Relaxed point defects in CdZnTeSe (R3m)

Each is one defect in a periodic cell, named by the atoms that it adds and removes. Nearby atoms may have rearranged, and its site needn't be the most stable one. Unless it was free, the lattice is the bulk crystal's, which may come from another functional.

One Se vacancy (Cd25Se24Te25Zn25, charge +2), relaxed in r2SCAN:
99
Lattice="-10.8291 -6.2522 7.0633 0 12.5044 7.0633 -10.8291 6.2522 -7.0633" pbc="T T T"
Zn -13.045 4.979 -3.739
Zn -8.613 4.978 -3.74
Zn -10.828 8.817 -3.74
Te -15.177 3.746 -2.855
Te -6.481 3.748 -2.852
Te -10.828 3.763 -2.899
Te -12.988 7.505 -2.899
Te -8.666 7.505 -2.902
Te -10.828 11.278 -2.854
Cd -10.83 3.133 -0.227
Cd -13.526 7.812 -0.224
Cd -8.121 7.818 -0.231
Cd -15.193 3.735 -0.062
Cd -6.467 3.735 -0.057
Cd -10.828 11.292 -0.059
Se -17.332 2.501 0.879
Se -13.044 2.488 0.935
Se -8.616 2.486 0.936
Se -4.33 2.502 0.889
Se -15.196 6.219 0.935
Se -6.46 6.22 0.934
Se -12.983 10.055 0.935
Se -8.673 10.056 0.934
Se -10.83 13.758 0.889
Zn -17.301 2.521 3.31
Zn -4.354 2.53 3.323
Zn -10.821 13.73 3.323
Zn -10.83 -1.265 3.354
Zn -15.141 -1.243 3.356
Zn -6.516 -1.24 3.355
Zn -12.974 2.46 3.396
Zn -8.686 2.455 3.398
Zn -19.479 6.272 3.356
Zn -15.191 6.298 3.396
Zn -6.47 6.301 3.393
Zn -2.174 6.277 3.356
Zn -17.343 10.017 3.354
Zn -13.05 10.018 3.396
Zn -8.609 10.015 3.393
Zn -4.319 10.015 3.358
Zn -15.165 13.741 3.355
Zn -6.483 13.744 3.357
Zn -10.827 6.264 4.044
Te -12.992 -2.503 4.222
Te -8.666 -2.501 4.219
Te -15.169 1.255 4.239
Te -6.488 1.257 4.239
Te -17.33 4.998 4.239
Te -4.328 5.006 4.242
Te -19.495 8.762 4.222
Te -10.83 8.818 4.249
Te -2.165 8.763 4.226
Te -17.332 12.509 4.219
Te -12.988 12.517 4.24
Te -8.661 12.515 4.243
Te -4.326 12.505 4.227
Te -10.831 1.228 4.254
Te -13.04 4.98 4.252
Te -8.618 4.978 4.25
Te -15.184 8.769 4.253
Te -6.476 8.77 4.259
Cd -12.991 -2.501 7.042
Cd -8.675 -2.502 7.037
Cd -19.494 8.76 7.042
Cd -2.166 8.761 7.048
Cd -17.337 12.5 7.038
Cd -4.327 12.504 7.049
Cd -15.104 1.24 7.065
Cd -6.552 1.243 7.068
Cd -10.827 1.255 7.081
Cd -13.02 4.989 7.118
Cd -8.647 4.991 7.115
Cd -17.307 5.06 7.064
Cd -4.349 5.057 7.069
Cd -15.159 8.756 7.08
Cd -10.834 8.776 7.115
Cd -6.503 8.752 7.084
Cd -13.034 12.464 7.069
Cd -8.628 12.464 7.07
Se -10.833 -3.754 7.955
Se -12.979 -0.014 7.977
Se -8.677 -0.016 7.976
Se -15.189 3.737 7.971
Se -6.475 3.74 7.969
Se -10.831 3.754 7.964
Se -17.333 7.526 7.977
Se -12.997 7.502 7.964
Se -8.668 7.503 7.961
Se -4.326 7.525 7.977
Se -19.5 11.255 7.956
Se -15.186 11.252 7.977
Se -10.831 11.281 7.968
Se -6.476 11.25 7.977
Se -2.16 11.259 7.958
Zn -10.831 3.759 10.417
Zn -12.993 7.503 10.418
Zn -8.667 7.506 10.412
Te -10.828 6.256 11.279
Cd -10.83 6.255 14.095

One Cd vacancy (Cd24Se25Te25Zn25, charge -2), relaxed in r2SCAN:
99
Lattice="-10.8291 -6.2522 7.0633 0 12.5044 7.0633 -10.8291 6.2522 -7.0633" pbc="T T T"
Zn -13.006 5.002 -3.844
Zn -8.642 5.004 -3.843
Zn -10.823 8.775 -3.843
Te -10.825 3.772 -2.865
Te -12.983 7.503 -2.864
Te -8.665 7.505 -2.863
Te -15.152 3.759 -2.846
Te -6.5 3.758 -2.844
Te -10.827 11.251 -2.844
Cd -15.185 3.738 -0.012
Cd -6.461 3.736 -0.012
Cd -10.823 3.752 -0.043
Cd -12.993 7.509 -0.043
Cd -8.656 7.508 -0.038
Cd -10.827 11.296 -0.012
Se -17.336 2.494 0.893
Se -12.989 2.505 0.902
Se -8.657 2.504 0.902
Se -4.31 2.493 0.89
Se -15.155 6.255 0.902
Se -10.825 6.256 0.902
Se -6.494 6.251 0.904
Se -12.99 10.008 0.902
Se -8.664 10.009 0.904
Se -10.828 13.781 0.89
Zn -17.334 2.499 3.334
Zn -4.312 2.497 3.331
Zn -10.827 6.26 3.347
Zn -10.828 13.785 3.331
Zn -15.132 -1.275 3.361
Zn -10.825 -1.287 3.371
Zn -6.521 -1.274 3.361
Zn -12.989 2.492 3.352
Zn -8.66 2.492 3.353
Zn -19.502 6.294 3.361
Zn -15.167 6.264 3.352
Zn -6.487 6.26 3.353
Zn -2.153 6.291 3.359
Zn -17.357 10.029 3.37
Zn -13.004 10.018 3.352
Zn -8.654 10.016 3.353
Zn -4.301 10.026 3.369
Zn -15.196 13.754 3.359
Zn -6.461 13.752 3.358
Te -15.158 1.249 4.226
Te -10.825 1.239 4.235
Te -6.49 1.25 4.226
Te -17.328 5.007 4.226
Te -12.994 5.003 4.225
Te -8.66 5.003 4.227
Te -4.324 5.004 4.226
Te -15.168 8.765 4.234
Te -10.83 8.763 4.228
Te -6.488 8.762 4.234
Te -12.994 12.518 4.225
Te -8.661 12.516 4.226
Te -12.987 -2.52 4.255
Te -8.665 -2.52 4.257
Te -19.506 8.773 4.253
Te -2.151 8.77 4.252
Te -17.344 12.515 4.254
Te -4.313 12.514 4.254
Cd -12.858 -2.575 7.121
Cd -8.786 -2.573 7.123
Cd -15.143 1.243 7.059
Cd -10.824 1.248 7.078
Cd -6.507 1.244 7.058
Cd -17.326 5.022 7.058
Cd -12.985 5.008 7.062
Cd -8.67 5.009 7.064
Cd -4.331 5.018 7.058
Cd -10.828 8.745 7.066
Cd -15.163 8.758 7.077
Cd -6.492 8.758 7.077
Cd -19.49 8.91 7.12
Cd -2.168 8.904 7.118
Cd -17.447 12.434 7.12
Cd -4.205 12.433 7.121
Cd -13.005 12.501 7.057
Cd -8.65 12.499 7.058
Se -10.822 -3.979 7.907
Se -19.682 11.375 7.906
Se -1.972 11.369 7.904
Se -12.99 -0.02 7.967
Se -8.659 -0.018 7.968
Se -15.16 3.753 7.967
Se -10.828 3.751 7.976
Se -6.496 3.752 7.968
Se -17.343 7.517 7.966
Se -12.996 7.504 7.976
Se -8.661 7.505 7.976
Se -4.315 7.514 7.967
Se -15.173 11.266 7.968
Se -10.828 11.255 7.969
Se -6.481 11.265 7.969
Zn -10.829 3.895 10.453
Zn -12.878 7.436 10.452
Zn -8.78 7.438 10.452
Te -10.828 6.257 11.519
